Relaxed structures: YInSe2

In YInSe2, one Y atom in 7 was replaced by Sn, Ba or Hf. All runs used one cell of 28 atoms, in which the atoms and the lattice relaxed.

Sn substituting for Y in YInSe2 (R-3m), 1 in 7, relaxed in r2SCAN (VASP):
{"group": "R-3", "cell": {"a": 11.017, "c": 22.614}, "sites": [["In", "3b", 0, 0, 0.5], ["In", "18f", 0.044, 0.8072, 0.1691], ["Se", "6c", 0, 0, 0.2638], ["Se", "18f", 0.0453, 0.8077, 0.4038], ["Se", "18f", 0.0511, 0.8037, 0.9279], ["Sn", "3a", 0, 0, 0], ["Y", "18f", 0.0474, 0.8086, 0.6662]]}

Sn substituting for Y in YInSe2 (R-3m), 1 in 7, relaxed in PBEsol (VASP):
{"group": "R-3", "cell": {"a": 10.83, "c": 22.27}, "sites": [["In", "3b", 0, 0, 0.5], ["In", "18f", 0.0458, 0.8093, 0.1679], ["Se", "6c", 0, 0, 0.2622], ["Se", "18f", 0.0447, 0.8073, 0.4055], ["Se", "18f", 0.0512, 0.8032, 0.9265], ["Sn", "3a", 0, 0, 0], ["Y", "18f", 0.0471, 0.8088, 0.6663]]}

Ba substituting for Y in YInSe2 (R-3m), 1 in 7, relaxed in r2SCAN (VASP):
{"group": "R-3", "cell": {"a": 11.194, "c": 22.605}, "sites": [["Ba", "3a", 0, 0, 0], ["In", "3b", 0, 0, 0.5], ["In", "18f", 0.05, 0.2354, 0.172], ["Se", "6c", 0, 0, 0.2654], ["Se", "18f", 0.0444, 0.2378, 0.4045], ["Se", "18f", 0.0578, 0.2683, 0.9276], ["Y", "18f", 0.0431, 0.2344, 0.6651]]}

Ba substituting for Y in YInSe2 (R-3m), 1 in 7, relaxed in PBEsol (VASP):
{"group": "R-3", "cell": {"a": 10.986, "c": 22.235}, "sites": [["Ba", "3a", 0, 0, 0], ["In", "3b", 0, 0, 0.5], ["In", "18f", 0.0513, 0.8174, 0.1681], ["Se", "6c", 0, 0, 0.2634], ["Se", "18f", 0.0432, 0.8056, 0.4061], ["Se", "18f", 0.0577, 0.7902, 0.9259], ["Y", "18f", 0.0427, 0.809, 0.6654]]}

Hf substituting for Y in YInSe2 (R-3m), 1 in 7, spin-polarized, relaxed in r2SCAN (VASP):
{"group": "R-3", "cell": {"a": 10.801, "c": 23.389}, "sites": [["Hf", "3a", 0, 0, 0], ["In", "3b", 0, 0, 0.5], ["In", "18f", 0.0482, 0.2407, 0.162], ["Se", "6c", 0, 0, 0.263], ["Se", "18f", 0.0424, 0.2221, 0.9326], ["Se", "18f", 0.0481, 0.2378, 0.4024], ["Y", "18f", 0.0493, 0.239, 0.6676]]}

Hf substituting for Y in YInSe2 (R-3m), 1 in 7, spin-polarized, relaxed in PBEsol (VASP):
{"group": "R-3", "cell": {"a": 10.596, "c": 22.912}, "sites": [["Hf", "3a", 0, 0, 0], ["In", "3b", 0, 0, 0.5], ["In", "18f", 0.0458, 0.2406, 0.1665], ["Se", "6c", 0, 0, 0.2611], ["Se", "18f", 0.0422, 0.2222, 0.9302], ["Se", "18f", 0.0492, 0.2387, 0.4048], ["Y", "18f", 0.0499, 0.2399, 0.6671]]}
